Relaxed structures: I4/mmm TiAl3(001) on I4/mmm ZrAl3(001)

10 cells of TiAl3(001) on 9 of ZrAl3(001), with [3-10] along [010]; the film is strained by −0.7% and −0.7% in the plane and +0.3% along its normal. The learned potential PET-MAD placed the film on the substrate, for up to three pairs of terminations. DFT then relaxed up to 6 Å on each side of the interface, with the rest of the substrate held and the rest of the film rigid, and the same atoms of each slab alone.

The strained slab of I4/mmm TiAl3(001) alone (90 Al and 30 Ti atoms), relaxed in r2SCAN+rVV10:
120
Lattice="11.9819 0 0 0 11.9819 0 0 0 24" pbc="T T F"
Al 5.539 1.184 6.686
Al 11.53 1.184 6.686
Al 3.143 2.382 6.686
Al 9.134 2.381 6.686
Al 0.747 3.58 6.686
Al 6.738 3.58 6.686
Al 4.341 4.778 6.686
Al 10.332 4.778 6.686
Al 1.945 5.977 6.686
Al 7.936 5.977 6.686
Al 5.539 7.175 6.686
Al 11.53 7.175 6.686
Al 3.143 8.373 6.686
Al 9.134 8.373 6.686
Al 0.746 9.571 6.686
Al 6.738 9.571 6.686
Al 4.341 10.769 6.686
Al 10.332 10.769 6.686
Al 1.945 11.967 6.686
Al 7.935 11.967 6.686
Ti 3.742 0.585 8.687
Ti 7.337 1.783 8.687
Ti 10.931 2.981 8.687
Ti 2.544 4.179 8.687
Ti 6.138 5.377 8.687
Ti 9.733 6.575 8.687
Ti 1.345 7.774 8.687
Ti 4.94 8.972 8.687
Ti 8.535 10.17 8.687
Ti 0.147 11.368 8.687
Al 9.733 0.585 8.791
Al 1.346 1.783 8.791
Al 4.94 2.981 8.791
Al 8.535 4.179 8.791
Al 0.147 5.377 8.791
Al 3.742 6.575 8.791
Al 7.337 7.774 8.791
Al 10.931 8.972 8.791
Al 2.544 10.17 8.791
Al 6.138 11.368 8.791
Al 5.539 1.184 10.848
Al 11.531 1.184 10.848
Al 3.144 2.382 10.848
Al 9.134 2.382 10.848
Al 0.746 3.58 10.848
Al 6.738 3.58 10.848
Al 4.341 4.779 10.848
Al 10.333 4.779 10.848
Al 1.946 5.977 10.848
Al 7.936 5.977 10.848
Al 5.54 7.175 10.848
Al 11.53 7.175 10.848
Al 3.143 8.373 10.848
Al 9.135 8.373 10.848
Al 0.747 9.571 10.848
Al 6.737 9.571 10.848
Al 4.342 10.77 10.848
Al 10.332 10.77 10.848
Al 1.945 11.968 10.848
Al 7.936 11.968 10.848
Al 3.742 0.586 13.035
Ti 9.734 0.585 12.972
Ti 1.347 1.783 12.972
Al 7.336 1.784 13.035
Ti 4.941 2.982 12.972
Al 10.931 2.982 13.035
Al 2.543 4.18 13.035
Ti 8.536 4.18 12.972
Ti 0.149 5.378 12.972
Al 6.138 5.378 13.035
Ti 3.743 6.576 12.972
Al 9.733 6.577 13.035
Al 1.345 7.775 13.035
Ti 7.338 7.774 12.972
Al 4.94 8.973 13.035
Ti 10.932 8.973 12.972
Ti 2.545 10.171 12.972
Al 8.534 10.171 13.035
Al 0.147 11.369 13.035
Ti 6.14 11.369 12.972
Al 5.541 1.187 15.177
Al 11.528 1.186 15.177
Al 3.141 2.384 15.177
Al 9.135 2.385 15.177
Al 0.748 3.583 15.177
Al 6.735 3.583 15.177
Al 4.343 4.782 15.177
Al 10.33 4.781 15.177
Al 1.943 5.979 15.177
Al 7.937 5.98 15.177
Al 5.537 7.177 15.177
Al 11.532 7.178 15.177
Al 3.144 8.376 15.177
Al 9.132 8.375 15.177
Al 0.744 9.574 15.177
Al 6.739 9.574 15.177
Al 4.339 10.772 15.177
Al 10.334 10.773 15.177
Al 1.946 11.971 15.177
Al 7.934 11.97 15.177
Ti 3.744 0.587 17.232
Ti 7.339 1.785 17.232
Ti 10.933 2.983 17.232
Ti 2.546 4.182 17.232
Ti 6.141 5.38 17.232
Ti 9.735 6.578 17.232
Ti 1.348 7.776 17.232
Ti 4.942 8.974 17.232
Ti 8.537 10.172 17.232
Ti 0.15 11.371 17.232
Al 9.735 0.588 17.333
Al 1.347 1.786 17.333
Al 4.942 2.984 17.333
Al 8.536 4.182 17.333
Al 0.149 5.38 17.333
Al 3.744 6.579 17.333
Al 7.338 7.777 17.333
Al 10.933 8.975 17.333
Al 2.545 10.173 17.333
Al 6.14 11.371 17.333
